Relaxed structures: CsAuS2

Superlattices of CsAuS2 and CsAuSe2 were built with (100) interfaces. Each has n planes of S and then n of Se, and n was varied. Indices refer to the conventional cell of the ordered crystal (P4/mbm). Each stands free: its atoms and lattice relaxed, so the two kinds of layer share one in-plane lattice. The two pure crystals are given unstrained, in the same structure.

CsAuS2 (P4/mbm), relaxed in PBEsol (VASP):
{"group": "P4/mbm", "cell": {"a": 7.968, "c": 3.578}, "sites": [["Au", "2d", 0, 0.5, 0], ["Cs", "2a", 0, 0, 0], ["S", "4h", 0.1362, 0.6362, 0.5]]}

CsAuSeS (Pmc21), 2 + 2 superlattice, relaxed in PBEsol (VASP):
{"group": "Pmc2_1", "cell": {"a": 3.659, "b": 8.108, "c": 8.053}, "sites": [["Au", "2a", 0, 0.2396, 0.9952], ["Cs", "2a", 0, 0.2753, 0.4997], ["S", "2b", 0.5, 0.3731, 0.8637], ["Se", "2b", 0.5, 0.0961, 0.1414]]}

CsAuSeS (Pmc21), 2 + 2 superlattice, relaxed in r2SCAN (VASP):
{"group": "Pmc2_1", "cell": {"a": 3.675, "b": 8.261, "c": 8.221}, "sites": [["Au", "2a", 0, 0.2442, 0.9951], ["Cs", "2a", 0, 0.272, 0.5014], ["S", "2b", 0.5, 0.3764, 0.8646], ["Se", "2b", 0.5, 0.1025, 0.1389]]}

CsAuSeS (P2/m), 4 + 4 superlattice, relaxed in PBEsol (VASP):
{"group": "P2/m", "cell": {"a": 8.079, "b": 3.657, "c": 16.227, "beta": 90.02}, "sites": [["Au", "1a", 0, 0, 0], ["Au", "1c", 0, 0, 0.5], ["Au", "2m", 0.497, 0, 0.2455], ["Cs", "1d", 0.5, 0, 0], ["Cs", "1g", 0.5, 0, 0.5], ["Cs", "2m", 0.0118, 0, 0.7617], ["S", "2n", 0.136, 0.5, 0.0638], ["S", "2n", 0.3711, 0.5, 0.8208], ["Se", "2n", 0.1394, 0.5, 0.5752], ["Se", "2n", 0.3518, 0.5, 0.3175]]}

CsAuSeS (P2/m), 4 + 4 superlattice, relaxed in r2SCAN (VASP):
{"group": "P2/m", "cell": {"a": 8.233, "b": 3.673, "c": 16.526, "beta": 90.02}, "sites": [["Au", "1a", 0, 0, 0], ["Au", "1c", 0, 0, 0.5], ["Au", "2m", 0.498, 0, 0.245], ["Cs", "1d", 0.5, 0, 0], ["Cs", "1g", 0.5, 0, 0.5], ["Cs", "2m", 0.0113, 0, 0.7615], ["S", "2n", 0.1348, 0.5, 0.0633], ["S", "2n", 0.3712, 0.5, 0.8208], ["Se", "2n", 0.1379, 0.5, 0.5741], ["Se", "2n", 0.3548, 0.5, 0.3161]]}

CsAuSe2 (P4/mbm), relaxed in PBEsol (VASP):
{"group": "P4/mbm", "cell": {"a": 8.21, "c": 3.75}, "sites": [["Au", "2d", 0, 0.5, 0], ["Cs", "2a", 0, 0, 0], ["Se", "4h", 0.1401, 0.6401, 0.5]]}

CsAuSe2 (P4/mbm), relaxed in r2SCAN (VASP):
{"group": "P4/mbm", "cell": {"a": 8.375, "c": 3.761}, "sites": [["Au", "2d", 0, 0.5, 0], ["Cs", "2a", 0, 0, 0], ["Se", "4h", 0.1386, 0.6386, 0.5]]}
